Relaxed structures: GaAlS3

One point defect at a time was put into GaAlS3: Al vacancy; Al-on-Ga antisite; Li interstitial. The perfect cell has 40 atoms. Its lattice was held, and the atoms relaxed.

GaAlS3 (Pnma), relaxed in r2SCAN:
{"group": "Pnma", "cell": {"a": 9.843, "b": 3.572, "c": 11.882}, "sites": [["Al", "4c", 0.103, 0.25, 0.3902], ["Ga", "4c", 0.2363, 0.75, 0.2037], ["S", "4c", 0.0729, 0.25, 0.5962], ["S", "4c", 0.0948, 0.25, 0.1839], ["S", "4c", 0.2369, 0.25, 0.894]]}

GaAlS3 (Pnma), relaxed in PBEsol:
{"group": "Pnma", "cell": {"a": 9.782, "b": 3.552, "c": 11.83}, "sites": [["Al", "4c", 0.1034, 0.25, 0.3901], ["Ga", "4c", 0.2364, 0.75, 0.2046], ["S", "4c", 0.0723, 0.25, 0.596], ["S", "4c", 0.0927, 0.25, 0.1838], ["S", "4c", 0.2345, 0.25, 0.8957]]}

A neutral Al vacancy in GaAlS3 (Pnma), 40-atom cell, spin-polarized, relaxed in r2SCAN (doubtful: the cell, or its vacuum, may be too small for this result):
39
Lattice="0 -7.1431 0 9.8433 0 0 0 3.5716 11.8825" pbc="T T T"
S 5.623 -4.456 1.148
S 5.623 -0.902 1.148
S 2.311 -4.472 1.223
S 2.311 -0.885 1.223
Al 3.889 -6.25 1.281
Al 3.882 -2.679 1.263
S 8.981 -2.679 2.113
S 8.735 -6.25 2.436
Ga 7.5 -4.387 2.425
Ga 7.5 -0.97 2.425
Ga 2.557 -4.456 3.489
Ga 2.557 -0.901 3.489
S 3.949 -2.679 3.699
S 3.957 0.893 3.727
S 6.967 -3.737 4.63
Al 9.134 -2.679 4.579
S 6.967 -1.621 4.63
S 0.726 -4.478 4.792
S 0.726 -0.88 4.792
S 9.161 -2.679 7.076
S 9.133 0.893 7.067
Al 0.988 -4.508 7.245
S 2.587 -2.679 7.186
Al 0.988 -0.85 7.245
S 2.616 0.893 7.191
S 5.939 -4.483 8.17
S 5.939 -0.875 8.17
Ga 7.305 -2.679 8.391
Ga 7.388 0.893 8.435
Ga 2.359 -2.679 9.437
Ga 2.345 0.893 9.447
S 0.964 -0.897 9.703
S 0.964 2.683 9.703
Al 5.966 -0.891 10.6
Al 5.966 2.677 10.6
S 4.234 -2.679 10.735
S 7.547 -2.679 10.665
S 4.222 0.893 10.725
S 7.534 0.893 10.708

A neutral Al vacancy in GaAlS3 (Pnma), 40-atom cell, spin-polarized, relaxed in PBEsol (doubtful: the cell, or its vacuum, may be too small for this result):
39
Lattice="0 -7.1031 0 9.7816 0 0 0 3.5516 11.8298" pbc="T T T"
S 5.585 -4.432 1.143
S 5.585 -0.895 1.143
S 2.277 -4.444 1.207
S 2.277 -0.883 1.207
Al 3.861 -6.215 1.283
Al 3.857 -2.664 1.267
S 8.945 -2.664 2.107
S 8.714 -6.215 2.446
Ga 7.459 -4.369 2.425
Ga 7.459 -0.958 2.425
Ga 2.538 -4.43 3.475
Ga 2.538 -0.897 3.475
S 3.952 -2.664 3.697
S 3.954 0.888 3.714
S 6.905 -3.72 4.622
Al 9.079 -2.664 4.558
S 6.905 -1.607 4.622
S 0.705 -4.49 4.771
S 0.705 -0.837 4.771
S 9.104 -2.664 7.032
S 9.063 0.888 7
S 2.588 -2.664 7.128
S 2.628 0.888 7.14
Al 0.989 -4.485 7.205
Al 0.989 -0.843 7.205
S 5.88 -4.463 8.134
S 5.88 -0.864 8.134
Ga 7.255 -2.664 8.359
Ga 7.352 0.888 8.412
Ga 2.343 -2.664 9.38
Ga 2.331 0.888 9.394
S 0.931 -0.891 9.651
S 0.931 2.667 9.651
S 7.521 -2.664 10.631
Al 5.931 -0.887 10.554
Al 5.931 2.662 10.554
S 4.208 -2.664 10.691
S 4.2 0.888 10.683
S 7.509 0.888 10.685

A neutral Al-on-Ga antisite in GaAlS3 (Pnma), 40-atom cell, relaxed in r2SCAN:
40
Lattice="0 -7.1431 0 9.8433 0 0 0 3.5716 11.8825" pbc="T T T"
S 5.64 -4.464 1.141
S 5.64 -0.894 1.141
Al 3.909 -6.25 1.302
S 2.332 -4.465 1.258
Al 3.908 -2.679 1.306
S 2.332 -0.893 1.258
S 8.91 -6.25 2.187
S 8.911 -2.679 2.186
Ga 7.519 -4.464 2.419
Ga 7.519 -0.893 2.419
Ga 2.593 -4.466 3.521
Ga 2.593 -0.891 3.521
S 3.984 -2.679 3.757
S 3.987 0.893 3.755
Al 8.828 -2.679 4.636
Al 8.826 0.893 4.643
S 7.251 -4.464 4.681
S 7.251 -0.894 4.681
S 0.714 -4.467 4.8
S 0.714 -0.89 4.8
S 9.128 -2.679 7.084
S 9.101 0.893 7.102
Al 1.01 -4.467 7.246
S 2.586 -2.679 7.196
Al 1.01 -0.89 7.246
S 2.587 0.893 7.199
S 5.871 -4.474 8.123
S 5.871 -0.884 8.123
Ga 7.251 -2.679 8.362
Al 7.232 0.893 8.384
Ga 2.331 -2.679 9.457
Ga 2.328 0.893 9.461
S 0.938 -0.894 9.698
S 0.938 2.68 9.698
S 7.511 -2.679 10.623
Al 5.939 -0.89 10.575
S 7.52 0.893 10.612
Al 5.939 2.676 10.575
S 4.208 -2.679 10.736
S 4.207 0.893 10.739

A neutral Al-on-Ga antisite in GaAlS3 (Pnma), 40-atom cell, relaxed in PBEsol:
40
Lattice="0 -7.1031 0 9.7816 0 0 0 3.5516 11.8298" pbc="T T T"
S 5.603 -4.439 1.132
S 5.603 -0.889 1.132
S 2.299 -4.44 1.239
S 2.299 -0.888 1.239
Al 3.886 -6.215 1.301
Al 3.885 -2.664 1.305
S 8.882 -6.215 2.173
S 8.883 -2.664 2.172
Ga 7.476 -4.439 2.414
Ga 7.476 -0.888 2.414
Ga 2.582 -4.441 3.5
Ga 2.582 -0.887 3.5
S 3.987 -2.664 3.745
S 3.99 0.888 3.743
Al 8.774 -2.664 4.612
Al 8.773 0.888 4.618
S 7.187 -4.439 4.674
S 7.187 -0.888 4.674
S 0.708 -4.442 4.782
S 0.708 -0.886 4.782
S 9.073 -2.664 7.048
S 2.587 -2.664 7.15
S 9.049 0.888 7.064
Al 1.003 -4.443 7.217
Al 1.003 -0.884 7.217
S 2.59 0.888 7.153
S 5.804 -4.448 8.082
S 5.804 -0.879 8.082
Ga 7.2 -2.664 8.33
Al 7.183 0.888 8.352
Ga 2.311 -2.664 9.409
Ga 2.309 0.888 9.413
S 0.904 -0.889 9.66
S 0.904 2.664 9.66
Al 5.9 -0.886 10.524
Al 5.9 2.661 10.524
S 7.481 -2.664 10.589
S 7.492 0.888 10.582
S 4.184 -2.664 10.693
S 4.183 0.888 10.696

A neutral Li interstitial in GaAlS3 (Pnma), 40-atom cell, relaxed in r2SCAN:
41
Lattice="0 -7.1431 0 9.8433 0 0 0 3.5716 11.8825" pbc="T T T"
Al 3.931 -6.25 1.246
S 2.351 -4.473 1.234
S 5.64 -4.471 1.156
S 2.351 -0.884 1.234
S 5.64 -0.887 1.156
Al 3.927 -2.679 1.295
S 8.911 -6.25 2.196
S 8.895 -2.679 2.236
Ga 7.514 -4.474 2.441
Ga 7.514 -0.883 2.441
Ga 2.58 -4.448 3.494
Ga 2.58 -0.91 3.494
S 3.985 -2.679 3.749
S 3.965 0.893 3.781
Al 8.858 0.893 4.638
S 7.243 -4.489 4.718
Al 8.824 -2.679 4.668
S 7.243 -0.868 4.718
S 0.713 -4.46 4.787
S 0.713 -0.897 4.787
Li 4.991 0.893 6.136
S 9.146 -2.679 7.085
S 9.188 0.893 7.088
Al 1.032 -4.446 7.217
S 2.622 -2.679 7.161
Al 1.032 -0.912 7.217
S 2.636 0.893 7.172
S 5.908 -4.522 8.105
S 5.908 -0.836 8.105
Ga 7.242 -2.679 8.328
Ga 7.375 0.893 8.45
Ga 2.345 -2.679 9.431
Ga 2.352 0.893 9.46
S 0.961 -0.891 9.659
S 0.961 2.676 9.659
S 7.502 -2.679 10.596
Al 5.939 -0.885 10.605
Al 5.939 2.671 10.605
S 4.229 -2.679 10.699
S 4.234 0.893 10.731
S 7.533 0.893 10.699

A neutral Li interstitial in GaAlS3 (Pnma), 40-atom cell, relaxed in PBEsol:
41
Lattice="0 -7.1031 0 9.7816 0 0 0 3.5516 11.8298" pbc="T T T"
S 5.597 -4.445 1.15
S 5.597 -0.882 1.15
Al 3.902 -6.215 1.245
S 2.313 -4.447 1.21
S 2.313 -0.881 1.21
Al 3.897 -2.664 1.291
S 8.872 -6.215 2.191
S 8.853 -2.664 2.234
Ga 7.459 -4.451 2.446
Ga 7.459 -0.876 2.446
Ga 2.562 -4.421 3.469
Ga 2.562 -0.906 3.469
S 3.982 -2.664 3.734
S 3.96 0.888 3.758
Al 8.798 0.888 4.621
S 7.17 -4.467 4.723
Al 8.761 -2.664 4.655
S 7.17 -0.86 4.723
S 0.701 -4.433 4.767
S 0.701 -0.894 4.767
Li 5.024 0.888 6.078
S 2.629 -2.664 7.11
S 9.094 -2.664 7.056
S 2.644 0.888 7.119
S 9.137 0.888 7.054
Al 1.033 -4.422 7.185
Al 1.033 -0.905 7.185
S 5.848 -4.498 8.069
S 5.848 -0.829 8.069
Ga 7.195 -2.664 8.299
Ga 7.332 0.888 8.423
Ga 2.329 -2.664 9.379
Ga 2.34 0.888 9.402
S 0.932 -0.884 9.615
S 0.932 2.66 9.615
S 7.474 -2.664 10.564
Al 5.903 -0.88 10.554
Al 5.903 2.656 10.554
S 4.206 -2.664 10.653
S 4.21 0.888 10.685
S 7.504 0.888 10.673
